Relaxed point defects in Hf2Li2Mg27Zn8O40 (P1)

Each is one defect in a periodic cell, named by the atoms that it adds and removes. Nearby atoms may have rearranged, and its site needn't be the most stable one. Unless it was free, the lattice is the bulk crystal's, which may come from another functional.

One O vacancy (Hf4Li4Mg54O79Zn16, charge +2), loosely relaxed in r2SCAN:
157
Lattice="5.4418 -9.4764 0.0468 -10.7096 0.0635 7.2698 -5.4582 -9.449 -7.5019" pbc="T T T"
O -2.513 -16.497 -6.268
O -3.348 -13.585 -6.263
O 0.373 -17.336 -6.17
O -4.279 -10.603 -6.207
Zn -4.214 -16.977 -5.046
Mg 0.793 -15.446 -4.99
Mg -2.099 -14.817 -5.024
Zn -5.015 -14.086 -5.041
Mg -2.89 -11.964 -5.014
Mg -5.867 -11.235 -5.02
Hf -3.7 -8.935 -5.007
Mg -6.789 -8.204 -5.034
O -7.465 -11.621 -3.865
O -5.832 -17.493 -3.818
O -0.841 -16.065 -3.812
O -3.712 -15.272 -3.794
O -6.679 -14.505 -3.836
O 1.278 -13.86 -3.752
O -1.688 -13.132 -3.802
O -4.566 -12.331 -3.792
O -2.574 -10.157 -3.816
O -5.418 -9.453 -3.844
O -8.324 -8.743 -3.837
O -3.425 -7.312 -3.767
O 0.421 -10.884 -3.745
Zn -9.174 -12.103 -2.669
Mg -10.005 -9.199 -2.663
Zn -5.391 -15.763 -2.588
Mg -8.286 -14.993 -2.587
Mg -3.3 -13.601 -2.561
Mg -6.214 -12.886 -2.602
Mg -7.127 -9.958 -2.641
Mg -7.934 -6.995 -2.624
Mg -7.405 -17.91 -2.476
Zn -0.399 -14.288 -2.539
Zn 1.68 -12.135 -2.512
Mg -4.111 -10.736 -2.497
Mg 0.847 -9.236 -2.484
Mg -5.026 -7.68 -2.502
Zn -0.029 -6.362 -2.466
Mg -2.934 -5.572 -2.482
Zn -1.202 -11.411 -2.439
Mg -2.072 -8.503 -2.355
O -8.787 -10.424 -1.507
O -7.013 -16.215 -1.385
O -9.969 -15.443 -1.415
O -7.85 -13.353 -1.382
O -10.792 -12.583 -1.363
O -2.883 -11.969 -1.383
O -11.594 -9.638 -1.431
O -3.872 -9.02 -1.391
O -9.543 -7.499 -1.399
O -4.609 -5.989 -1.393
O -2.066 -14.812 -1.321
O -4.948 -14.029 -1.338
O -5.8 -11.129 -1.341
O -0.778 -9.676 -1.281
O -6.627 -8.238 -1.335
O -1.668 -6.803 -1.285
O -2.463 -3.891 -1.283
O -8.997 -18.395 -1.221
O 0.067 -12.591 -1.235
O 2.17 -10.41 -1.24
O 1.287 -7.561 -1.228
O 0.407 -4.613 -1.229
Li -8.588 -16.584 -0.195
Mg -11.614 -15.862 -0.215
Mg -9.524 -13.823 -0.174
Mg -12.433 -13.016 -0.2
Mg -7.562 -11.695 -0.25
Mg -10.405 -10.876 -0.2
Li -13.13 -10.174 -0.249
Mg -8.432 -8.682 -0.228
Mg -11.261 -7.976 -0.183
Mg -6.193 -6.431 -0.164
Mg -9.133 -5.8 -0.172
Mg -6.618 -14.559 -0.143
Mg -1.604 -13.056 -0.091
Mg -4.47 -12.434 -0.12
Li -2.397 -10.26 -0.083
Li -3.271 -7.172 -0.051
Mg -4.135 -4.365 -0.096
Mg -2.117 -2.228 -0.063
Mg 0.427 -10.912 -0.038
Hf -5.44 -9.471 0.002
Mg 2.452 -8.727 0.014
Mg -0.471 -8.035 -0.013
Mg 1.653 -5.862 -0.006
Mg -1.263 -5.133 -0.034
Mg 0.858 -3.025 0.025
O -7.353 -9.997 0.674
O -11.179 -14.319 1.02
O -9.107 -12.125 1.045
O -3.965 -10.764 1.022
O -9.99 -9.188 1.04
O -4.867 -7.594 1.012
O -10.776 -6.274 1.002
O -8.263 -14.967 1.111
O -6.185 -12.846 1.064
O -12.009 -11.366 1.07
O -7.868 -6.98 1.055
O -5.806 -4.838 1.094
O -8.681 -4.115 1.08
O -3.682 -2.626 1.15
O -1.154 -11.43 1.189
O 0.864 -9.25 1.196
O -12.804 -8.446 1.16
O 0.019 -6.322 1.151
O -2.875 -5.463 1.193
O -0.805 -3.369 1.193
O -1.622 -0.461 1.177
O -2.071 -8.504 1.316
O -5.641 -9.531 2.061
Mg -8.657 -10.407 2.22
Mg -7.843 -13.317 2.291
Zn -10.741 -12.546 2.271
Mg -2.772 -11.93 2.329
Mg -11.519 -9.69 2.284
Mg -6.774 -8.025 2.344
Zn -9.571 -7.495 2.295
Zn -12.375 -6.659 2.27
Mg -4.524 -5.938 2.306
Mg -7.442 -5.273 2.318
Zn -10.322 -4.638 2.306
Zn -5.372 -3.106 2.344
Mg -5.714 -11.415 2.366
Mg -0.769 -9.723 2.397
Zn -1.618 -6.744 2.385
Mg -2.455 -3.86 2.401
Mg -3.329 -0.974 2.401
Hf -3.777 -8.962 2.496
O -7.337 -11.602 3.533
O -12.021 -5.016 3.529
O -2.471 -10.162 3.593
O -8.195 -8.716 3.573
O -11.173 -7.998 3.553
O -3.328 -7.258 3.645
O -6.19 -6.535 3.558
O -9.057 -5.794 3.571
O -4.086 -4.363 3.616
O -7.06 -3.625 3.573
O -9.897 -2.867 3.59
O -4.977 -1.401 3.589
O -5.038 -9.35 4.238
Mg -6.949 -9.925 4.703
Mg -7.853 -6.965 4.809
Zn -5.761 -4.769 4.828
Mg -8.651 -4.117 4.817
Mg -11.556 -3.414 4.781
Mg -4.92 -7.539 4.905
Zn -6.553 -1.921 4.898
Mg -9.364 -1.298 4.886
O -7.429 -5.322 6.059
O -8.249 -2.471 6.054
O -11.1 -1.664 6.125
O -6.513 -8.164 6.173
Hf -5.218 -9.407 7.194

One O vacancy (Hf4Li4Mg54O79Zn16), loosely relaxed in r2SCAN:
157
Lattice="5.4418 -9.4764 0.0468 -10.7096 0.0635 7.2698 -5.4582 -9.449 -7.5019" pbc="T T T"
Hf -5.538 -9.467 -7.414
O -4.023 -10.761 -6.369
O 0.511 -17.064 -6.347
O -2.502 -16.463 -6.289
O -3.318 -13.595 -6.26
O -5.731 -9.533 -5.392
Mg -2.85 -11.931 -5.052
Mg -1.41 -17.515 -4.983
Zn -4.217 -16.973 -5.044
Mg 0.838 -15.431 -5.036
Mg -2.077 -14.757 -5.024
Zn -4.97 -14.116 -5.026
Mg -5.793 -11.399 -4.999
Hf -3.872 -8.975 -4.916
O -7.416 -11.595 -3.855
O -5.794 -17.474 -3.796
O -0.818 -16.012 -3.798
O -3.68 -15.277 -3.773
O -6.647 -14.476 -3.818
O -1.686 -13.113 -3.779
O -4.523 -12.351 -3.766
O 0.389 -10.879 -3.765
O -2.542 -10.167 -3.807
O -8.269 -8.724 -3.815
O -3.401 -7.265 -3.757
O 1.279 -13.842 -3.74
O -5.107 -9.362 -3.237
Mg -8.286 -15.002 -2.582
Zn -9.101 -12.065 -2.639
Mg -6.965 -9.904 -2.57
Mg -9.936 -9.175 -2.612
Mg -7.903 -6.987 -2.558
Mg -7.454 -17.921 -2.523
Zn -5.376 -15.775 -2.544
Zn -0.394 -14.278 -2.51
Mg -3.287 -13.591 -2.527
Mg -6.185 -12.865 -2.542
Zn 1.644 -12.139 -2.517
Zn -1.2 -11.402 -2.453
Mg 0.816 -9.229 -2.513
Zn -0.018 -6.318 -2.483
Mg -2.913 -5.555 -2.483
Mg -4.034 -10.744 -2.408
Mg -2.033 -8.47 -2.378
Mg -4.983 -7.608 -2.428
O -9.965 -15.397 -1.47
O -7.017 -16.222 -1.37
O -7.82 -13.321 -1.364
O -10.732 -12.525 -1.366
O 2.031 -10.453 -1.365
O -8.631 -10.356 -1.354
O -11.569 -9.613 -1.413
O -9.512 -7.499 -1.351
O -2.062 -14.79 -1.287
O -4.934 -14.044 -1.305
O -2.868 -11.954 -1.307
O -5.746 -11.2 -1.264
O -0.77 -9.667 -1.283
O -6.628 -8.135 -1.267
O -1.633 -6.767 -1.281
O -4.579 -5.984 -1.323
O -2.468 -3.905 -1.278
O 0.037 -12.609 -1.218
O -3.632 -8.947 -1.167
O 1.273 -7.526 -1.239
O 0.424 -4.584 -1.215
Li -8.621 -16.612 -0.171
Mg -11.538 -15.846 -0.245
Mg -9.479 -13.78 -0.183
Mg -12.396 -12.989 -0.22
Mg -7.434 -11.635 -0.15
Mg -10.354 -10.847 -0.171
Li -13.181 -10.187 -0.227
Mg -11.266 -7.979 -0.165
Mg -6.615 -14.551 -0.117
Li -2.316 -10.231 -0.092
Mg -8.303 -8.663 -0.125
Mg 2.379 -8.705 -0.071
Li -3.219 -7.134 -0.073
Mg -6.215 -6.449 -0.091
Mg -9.133 -5.8 -0.128
Mg -4.15 -4.376 -0.059
Mg -2.185 -2.25 -0.14
Mg -1.613 -13.057 -0.041
Mg -4.495 -12.414 -0.049
Mg 0.418 -10.906 -0.039
Hf -5.2 -9.385 0.013
Mg -0.456 -8.007 -0.018
Mg 1.681 -5.825 -0.005
Mg -1.241 -5.109 -0.024
Mg 0.914 -2.979 -0.004
O -1.999 -0.549 0.761
O -11.153 -14.255 1.014
O -10.783 -6.271 1.024
O -8.229 -14.883 1.114
O -6.173 -12.816 1.122
O -9.024 -12.045 1.067
O -11.934 -11.374 1.065
O -6.978 -9.883 1.129
O -9.92 -9.191 1.067
O -7.874 -6.987 1.121
O -5.811 -4.83 1.124
O -8.678 -4.121 1.113
O -3.721 -2.67 1.147
O -1.17 -11.402 1.214
O -4.098 -10.833 1.23
O 0.824 -9.212 1.193
O -12.848 -8.448 1.182
O -5.042 -7.575 1.21
O 0.038 -6.298 1.168
O -2.872 -5.488 1.206
O -0.799 -3.374 1.173
O -1.98 -8.468 1.296
Zn -12.417 -6.688 2.247
Mg -7.806 -13.283 2.316
Zn -10.711 -12.528 2.266
Mg -8.666 -10.386 2.311
Mg -11.556 -9.662 2.264
Hf -3.699 -8.941 2.274
Zn -9.547 -7.468 2.319
Mg -7.432 -5.298 2.349
Zn -10.34 -4.574 2.325
Mg -3.27 -0.951 2.346
Mg -2.789 -11.905 2.403
Mg -5.744 -11.231 2.406
Mg -0.733 -9.719 2.443
Mg -6.676 -8.143 2.391
Zn -1.615 -6.721 2.439
Mg -4.526 -5.966 2.383
Mg -2.461 -3.862 2.402
Zn -5.364 -3.102 2.374
O -12.013 -5.001 3.545
O -7.357 -11.598 3.558
O -2.415 -10.17 3.641
O -5.326 -9.425 3.573
O -8.214 -8.705 3.592
O -11.16 -7.988 3.557
O -6.197 -6.536 3.594
O -9.054 -5.765 3.596
O -4.057 -4.331 3.617
O -7.031 -3.632 3.578
O -9.913 -2.848 3.614
O -4.893 -1.371 3.626
O -3.295 -7.212 3.673
Mg -7.012 -9.925 4.768
Mg -7.827 -6.954 4.808
Zn -5.73 -4.771 4.828
Mg -8.639 -4.083 4.818
Mg -11.545 -3.378 4.783
Mg -3.984 -10.687 4.893
Mg -4.893 -7.645 4.88
Zn -6.559 -1.872 4.901
O -3.767 -8.981 6.034
O -8.223 -2.461 6.008
O -11.132 -1.615 6.033
O -6.517 -8.197 6.079
O -7.408 -5.298 6.069

One O vacancy (Hf4Li4Mg54O79Zn16, charge -2), loosely relaxed in r2SCAN:
157
Lattice="5.4418 -9.4764 0.0468 -10.7096 0.0635 7.2698 -5.4582 -9.449 -7.5019" pbc="T T T"
Hf -5.433 -9.435 -7.27
O 0.315 -16.995 -6.353
O -2.552 -16.431 -6.289
O -3.331 -13.614 -6.268
O -4.081 -10.881 -6.295
O -5.815 -9.563 -5.26
Zn -4.209 -16.974 -5.064
Mg 0.78 -15.43 -5.104
Mg -1.38 -17.464 -5.031
Mg -2.101 -14.742 -5.045
Zn -4.971 -14.121 -5.04
Mg -2.855 -11.9 -5.023
Mg -5.739 -11.425 -5.02
Hf -3.885 -8.947 -4.958
O -7.402 -11.626 -3.881
O -8.279 -8.682 -3.851
O -5.801 -17.474 -3.798
O -0.836 -15.982 -3.791
O -3.692 -15.26 -3.778
O -6.653 -14.505 -3.818
O 1.294 -13.821 -3.755
O -1.679 -13.135 -3.801
O 0.447 -10.878 -3.801
O -4.53 -12.372 -3.733
O -2.449 -10.268 -3.731
O -5.097 -9.345 -3.17
Zn -9.127 -12.056 -2.693
Mg -6.991 -9.908 -2.73
Mg -9.959 -9.173 -2.668
Zn -5.373 -15.768 -2.555
Mg -8.274 -14.985 -2.573
Zn -0.379 -14.264 -2.556
Mg -6.177 -12.883 -2.561
Zn 1.678 -12.098 -2.564
Mg -7.898 -6.961 -2.602
Mg -3.28 -13.586 -2.543
Zn -1.199 -11.391 -2.473
Mg 0.864 -9.243 -2.527
Zn -0.028 -6.362 -2.494
Mg -7.412 -17.909 -2.437
Mg -3.992 -10.709 -2.394
Mg -2.035 -8.545 -2.371
Mg -4.914 -7.627 -2.397
Mg -2.881 -5.508 -2.445
O -9.966 -15.369 -1.48
O -8.723 -10.382 -1.548
O -7.007 -16.205 -1.366
O -7.818 -13.323 -1.394
O -10.756 -12.532 -1.389
O 2.07 -10.452 -1.388
O -11.563 -9.609 -1.426
O -9.509 -7.475 -1.403
O -4.57 -5.953 -1.375
O -2.05 -14.797 -1.301
O -4.932 -14.032 -1.313
O -2.863 -11.989 -1.32
O -0.748 -9.674 -1.265
O -1.63 -6.784 -1.254
O -2.45 -3.897 -1.273
O -9.049 -18.389 -1.242
O 0.052 -12.596 -1.241
O -5.739 -11.162 -1.231
O -6.589 -8.147 -1.242
O 1.281 -7.528 -1.249
O 0.43 -4.607 -1.222
O -3.682 -8.986 -1.078
Mg -11.594 -15.848 -0.267
Mg -9.506 -13.784 -0.2
Mg -12.416 -12.981 -0.212
Mg -7.534 -11.671 -0.247
Mg -10.388 -10.837 -0.196
Mg -8.418 -8.648 -0.222
Mg -9.123 -5.788 -0.15
Mg -2.139 -2.22 -0.155
Li -8.632 -16.665 -0.089
Mg -6.614 -14.577 -0.086
Mg -1.594 -13.038 -0.071
Mg -4.45 -12.433 -0.064
Mg 0.435 -10.897 -0.059
Li -13.222 -10.121 -0.137
Mg 2.422 -8.694 -0.095
Mg -11.305 -7.948 -0.104
Mg -6.18 -6.412 -0.126
Mg -4.122 -4.356 -0.081
Li -2.385 -10.197 -0.023
Hf -5.424 -9.45 -0.007
Mg -0.462 -8.024 -0.017
Li -3.214 -7.254 -0.015
Mg 1.666 -5.83 -0.024
Mg -1.238 -5.121 -0.021
Mg 0.889 -2.988 0.007
O -7.379 -9.975 0.664
O -1.995 -0.535 0.763
O -11.196 -14.231 0.986
O -9.081 -12.086 1.023
O -9.995 -9.159 1.03
O -10.746 -6.258 0.998
O -8.261 -14.851 1.062
O -6.152 -12.827 1.094
O -11.953 -11.362 1.054
O -3.916 -10.783 1.121
O -4.84 -7.543 1.078
O -7.855 -6.958 1.074
O -5.794 -4.826 1.098
O -8.658 -4.113 1.102
O -3.701 -2.666 1.124
O -1.133 -11.417 1.208
O 0.82 -9.205 1.173
O -12.842 -8.457 1.194
O 0.028 -6.314 1.16
O -2.855 -5.464 1.211
O -0.796 -3.421 1.188
O -2.035 -8.481 1.357
O -5.644 -9.523 1.994
Zn -10.72 -12.512 2.246
Mg -8.63 -10.37 2.222
Mg -7.815 -13.297 2.291
Mg -11.568 -9.656 2.293
Zn -9.624 -7.461 2.286
Mg -4.51 -5.937 2.341
Mg -7.436 -5.269 2.328
Zn -10.374 -4.69 2.307
Mg -3.244 -0.933 2.298
Mg -2.757 -11.927 2.376
Mg -5.663 -11.394 2.406
Mg -0.746 -9.705 2.411
Mg -6.748 -8.011 2.359
Zn -1.614 -6.74 2.411
Mg -2.441 -3.853 2.391
Zn -5.339 -3.085 2.35
Hf -3.782 -8.964 2.499
Zn -12.892 -6.807 2.578
O -7.305 -11.585 3.522
O -6.174 -6.503 3.545
O -2.432 -10.138 3.627
O -8.162 -8.709 3.56
O -11.089 -8.021 3.594
O -9.032 -5.773 3.578
O -11.996 -4.976 3.56
O -4.049 -4.335 3.6
O -7.018 -3.619 3.564
O -9.859 -2.86 3.607
O -4.92 -1.364 3.567
O -3.3 -7.253 3.674
O -5.015 -9.352 4.141
Mg -6.885 -9.885 4.802
Mg -7.807 -6.967 4.803
Zn -5.738 -4.772 4.812
Mg -8.639 -4.093 4.805
Mg -11.512 -3.36 4.801
Zn -6.547 -1.88 4.91
Mg -4.851 -7.641 5.04
Mg -9.382 -1.206 5.006
O -7.42 -5.287 6.042
O -8.205 -2.48 6.015
O -6.554 -8.126 6.083
O -11.102 -1.694 6.073

One O vacancy (Hf4Li4Mg54O79Zn16, charge -1, atomic moments summing to 0.7 μB), loosely relaxed in r2SCAN:
157
Lattice="5.4418 -9.4764 0.0468 -10.7096 0.0635 7.2698 -5.4582 -9.449 -7.5019" pbc="T T T"
Hf -5.478 -9.457 -7.329
O 0.368 -17.014 -6.31
O -2.535 -16.44 -6.284
O -3.325 -13.614 -6.267
O -4.056 -10.866 -6.308
O -5.794 -9.581 -5.32
Zn -4.205 -16.978 -5.062
Mg 0.788 -15.408 -5.085
Mg -1.373 -17.484 -5.021
Mg -2.093 -14.749 -5.042
Zn -4.971 -14.135 -5.041
Mg -2.85 -11.926 -5.035
Mg -5.754 -11.442 -5.023
Hf -3.88 -9.001 -4.966
O -7.399 -11.62 -3.88
O -5.798 -17.474 -3.8
O -0.812 -15.994 -3.791
O -3.682 -15.263 -3.782
O -6.649 -14.503 -3.819
O 1.297 -13.827 -3.752
O -1.677 -13.124 -3.799
O 0.428 -10.873 -3.797
O -2.489 -10.212 -3.761
O -8.267 -8.694 -3.85
O -4.525 -12.363 -3.742
O -5.084 -9.317 -3.223
Zn -9.13 -12.059 -2.693
Mg -6.994 -9.912 -2.705
Mg -9.961 -9.177 -2.668
Zn -5.373 -15.77 -2.556
Mg -8.271 -14.987 -2.57
Mg -6.176 -12.887 -2.563
Zn 1.672 -12.097 -2.56
Mg -7.9 -6.963 -2.602
Zn -0.379 -14.257 -2.546
Mg -3.282 -13.583 -2.546
Zn -1.199 -11.389 -2.469
Mg 0.855 -9.236 -2.53
Zn -0.019 -6.346 -2.488
Mg -7.415 -17.91 -2.438
Mg -4.006 -10.699 -2.395
Mg -4.946 -7.619 -2.385
Mg -2.88 -5.495 -2.442
Mg -2.025 -8.531 -2.343
O -9.96 -15.378 -1.465
O -8.728 -10.388 -1.543
O -7.007 -16.208 -1.366
O -7.815 -13.329 -1.386
O -10.754 -12.54 -1.388
O 2.064 -10.449 -1.393
O -11.569 -9.613 -1.428
O -9.512 -7.477 -1.403
O -4.57 -5.951 -1.372
O -2.05 -14.795 -1.305
O -4.93 -14.029 -1.315
O -2.861 -11.976 -1.333
O -5.742 -11.144 -1.255
O -0.753 -9.674 -1.268
O -6.595 -8.157 -1.251
O 1.281 -7.527 -1.252
O -1.636 -6.784 -1.264
O -2.447 -3.892 -1.272
O -9.063 -18.394 -1.232
O 0.053 -12.597 -1.24
O 0.433 -4.605 -1.222
O -3.697 -8.97 -1.109
Mg -11.578 -15.848 -0.247
Mg -9.5 -13.788 -0.194
Mg -12.409 -12.987 -0.217
Mg -7.533 -11.671 -0.248
Mg -10.388 -10.842 -0.201
Li -13.21 -10.142 -0.167
Mg -8.421 -8.65 -0.221
Mg -9.126 -5.788 -0.152
Mg -2.154 -2.225 -0.155
Li -8.624 -16.66 -0.094
Mg -6.612 -14.577 -0.086
Mg -1.595 -13.036 -0.072
Mg -4.451 -12.429 -0.071
Mg 0.431 -10.899 -0.059
Mg 2.407 -8.695 -0.09
Mg -11.305 -7.952 -0.113
Mg -6.185 -6.409 -0.125
Mg -4.124 -4.358 -0.077
Li -2.388 -10.196 -0.024
Hf -5.428 -9.449 0.007
Mg -0.466 -8.022 -0.009
Li -3.223 -7.244 -0.013
Mg 1.673 -5.833 -0.021
Mg -1.238 -5.12 -0.02
Mg 0.899 -2.999 0.007
O -7.375 -9.974 0.664
O -2.01 -0.538 0.758
O -11.188 -14.238 0.993
O -9.076 -12.092 1.028
O -9.996 -9.161 1.031
O -10.754 -6.263 1.003
O -8.252 -14.873 1.09
O -6.153 -12.825 1.087
O -11.951 -11.367 1.055
O -3.925 -10.773 1.105
O -4.848 -7.549 1.072
O -7.857 -6.957 1.071
O -5.796 -4.828 1.101
O -8.663 -4.109 1.099
O -3.703 -2.669 1.128
O -1.139 -11.414 1.204
O 0.816 -9.204 1.173
O -12.85 -8.456 1.186
O 0.033 -6.316 1.157
O -2.855 -5.466 1.212
O -0.792 -3.421 1.184
O -2.042 -8.481 1.354
O -5.648 -9.522 2.007
Zn -10.716 -12.51 2.246
Mg -8.635 -10.371 2.218
Mg -7.809 -13.294 2.295
Mg -11.565 -9.657 2.279
Zn -9.621 -7.46 2.286
Mg -4.511 -5.937 2.342
Mg -7.436 -5.265 2.327
Zn -10.369 -4.685 2.304
Zn -5.346 -3.086 2.35
Mg -3.255 -0.939 2.301
Mg -2.76 -11.923 2.37
Mg -5.667 -11.395 2.402
Mg -0.751 -9.706 2.411
Mg -6.754 -8.008 2.359
Zn -1.615 -6.742 2.412
Mg -2.444 -3.859 2.393
Hf -3.784 -8.961 2.509
Zn -12.813 -6.802 2.547
O -7.307 -11.583 3.525
O -2.436 -10.138 3.625
O -8.171 -8.703 3.562
O -11.121 -8.007 3.584
O -6.173 -6.509 3.554
O -9.032 -5.772 3.576
O -11.993 -4.976 3.559
O -4.047 -4.338 3.608
O -7.019 -3.618 3.564
O -9.862 -2.854 3.609
O -4.923 -1.366 3.567
O -3.301 -7.253 3.676
O -5.02 -9.351 4.15
Mg -6.902 -9.891 4.777
Mg -7.809 -6.96 4.804
Zn -5.734 -4.773 4.816
Mg -8.635 -4.093 4.804
Mg -11.511 -3.364 4.8
Zn -6.544 -1.887 4.904
Mg -4.853 -7.631 5.028
Mg -9.378 -1.212 4.992
O -7.413 -5.294 6.048
O -8.205 -2.481 6.016
O -6.533 -8.138 6.113
O -11.099 -1.68 6.09

One O vacancy (Hf4Li4Mg54O79Zn16, charge +1, atomic moments summing to 0.8 μB), loosely relaxed in r2SCAN:
157
Lattice="5.4418 -9.4764 0.0468 -10.7096 0.0635 7.2698 -5.4582 -9.449 -7.5019" pbc="T T T"
Hf -5.535 -9.469 -7.408
O -4.029 -10.762 -6.37
O 0.507 -17.068 -6.343
O -2.504 -16.461 -6.29
O -3.319 -13.593 -6.263
O -5.73 -9.534 -5.376
Mg -2.849 -11.932 -5.057
Mg -1.41 -17.51 -4.991
Zn -4.213 -16.971 -5.048
Mg 0.84 -15.427 -5.039
Mg -2.078 -14.755 -5.026
Zn -4.967 -14.114 -5.034
Mg -5.794 -11.407 -5.01
Hf -3.868 -8.972 -4.912
O -7.415 -11.597 -3.853
O -5.801 -17.475 -3.8
O -0.821 -16.015 -3.791
O -3.687 -15.273 -3.776
O -6.653 -14.485 -3.82
O -1.691 -13.11 -3.777
O -4.53 -12.347 -3.759
O 0.387 -10.88 -3.763
O -2.544 -10.166 -3.804
O -8.268 -8.723 -3.814
O -3.4 -7.263 -3.754
O 1.278 -13.844 -3.736
O -5.104 -9.357 -3.218
Mg -8.282 -14.995 -2.573
Mg -6.189 -12.877 -2.554
Zn -9.105 -12.069 -2.637
Mg -6.987 -9.912 -2.617
Mg -9.938 -9.175 -2.612
Mg -7.917 -6.978 -2.573
Mg -7.44 -17.921 -2.488
Zn -5.374 -15.775 -2.547
Zn -0.395 -14.267 -2.515
Mg -3.288 -13.593 -2.529
Zn 1.643 -12.138 -2.516
Zn -1.195 -11.402 -2.455
Mg 0.815 -9.229 -2.512
Mg -4.987 -7.584 -2.455
Zn -0.016 -6.318 -2.482
Mg -2.91 -5.552 -2.482
Mg -4.02 -10.755 -2.432
Mg -2.028 -8.467 -2.38
O -9.958 -15.404 -1.473
O -7.015 -16.222 -1.372
O -7.813 -13.311 -1.361
O -10.726 -12.529 -1.362
O 2.029 -10.455 -1.361
O -8.628 -10.353 -1.357
O -11.571 -9.615 -1.414
O -9.505 -7.5 -1.353
O -2.062 -14.8 -1.287
O -4.937 -14.033 -1.305
O -2.877 -11.952 -1.3
O -0.773 -9.667 -1.282
O -1.634 -6.768 -1.281
O -4.584 -5.992 -1.316
O -2.47 -3.907 -1.276
O 0.032 -12.612 -1.213
O -5.741 -11.153 -1.237
O -6.6 -8.168 -1.241
O 1.275 -7.526 -1.241
O 0.426 -4.583 -1.221
O -3.627 -8.948 -1.142
Li -8.621 -16.607 -0.16
Mg -11.538 -15.846 -0.244
Mg -9.477 -13.782 -0.179
Mg -12.394 -12.992 -0.218
Mg -10.356 -10.85 -0.167
Li -13.181 -10.193 -0.217
Mg -11.264 -7.979 -0.155
Mg -6.613 -14.55 -0.116
Mg -7.448 -11.637 -0.146
Li -2.304 -10.234 -0.102
Hf -5.24 -9.394 -0.067
Mg -8.318 -8.666 -0.118
Mg 2.382 -8.707 -0.072
Li -3.209 -7.124 -0.084
Mg -6.222 -6.435 -0.094
Mg -9.134 -5.801 -0.129
Mg -4.149 -4.375 -0.063
Mg -2.186 -2.25 -0.142
Mg -1.611 -13.055 -0.043
Mg -4.491 -12.428 -0.047
Mg 0.417 -10.906 -0.042
Mg -0.447 -8.006 -0.027
Mg 1.683 -5.826 -0.009
Mg -1.24 -5.109 -0.029
Mg 0.912 -2.982 -0.007
O -1.993 -0.55 0.766
O -11.152 -14.256 1.015
O -10.778 -6.268 1.023
O -8.224 -14.882 1.114
O -6.165 -12.803 1.118
O -9.024 -12.043 1.07
O -11.937 -11.373 1.064
O -6.967 -9.878 1.128
O -9.92 -9.191 1.068
O -7.862 -6.987 1.116
O -5.808 -4.847 1.126
O -8.678 -4.102 1.113
O -1.181 -11.399 1.218
O -4.126 -10.748 1.23
O 0.825 -9.214 1.193
O -12.851 -8.448 1.184
O -5.021 -7.657 1.213
O 0.038 -6.3 1.163
O -2.878 -5.503 1.211
O -0.803 -3.382 1.171
O -3.725 -2.674 1.151
O -1.987 -8.473 1.294
Zn -12.415 -6.689 2.25
Mg -7.806 -13.282 2.319
Zn -10.713 -12.527 2.266
Mg -8.673 -10.388 2.319
Mg -11.556 -9.663 2.267
Hf -3.652 -8.924 2.329
Zn -9.548 -7.467 2.324
Zn -10.344 -4.579 2.33
Mg -3.272 -0.954 2.339
Mg -2.79 -11.92 2.402
Mg -5.754 -11.231 2.413
Mg -0.717 -9.719 2.439
Mg -6.687 -8.147 2.398
Zn -1.588 -6.704 2.432
Mg -4.536 -5.951 2.382
Mg -7.433 -5.299 2.352
Mg -2.463 -3.865 2.401
Zn -5.364 -3.1 2.376
O -12.011 -4.999 3.544
O -7.358 -11.595 3.561
O -2.448 -10.133 3.614
O -5.323 -9.423 3.562
O -8.215 -8.706 3.592
O -11.159 -7.986 3.557
O -6.188 -6.541 3.585
O -9.049 -5.762 3.59
O -4.054 -4.344 3.62
O -7.028 -3.622 3.576
O -9.907 -2.837 3.604
O -4.903 -1.372 3.629
O -3.302 -7.259 3.654
Mg -7.017 -9.926 4.775
Mg -7.827 -6.954 4.807
Zn -5.729 -4.772 4.835
Mg -8.637 -4.085 4.818
Mg -11.546 -3.379 4.782
Mg -3.993 -10.691 4.906
Mg -4.903 -7.648 4.894
Zn -6.548 -1.887 4.916
O -3.768 -8.982 6.032
O -8.219 -2.456 5.998
O -11.132 -1.616 6.033
O -6.517 -8.2 6.079
O -7.403 -5.298 6.064
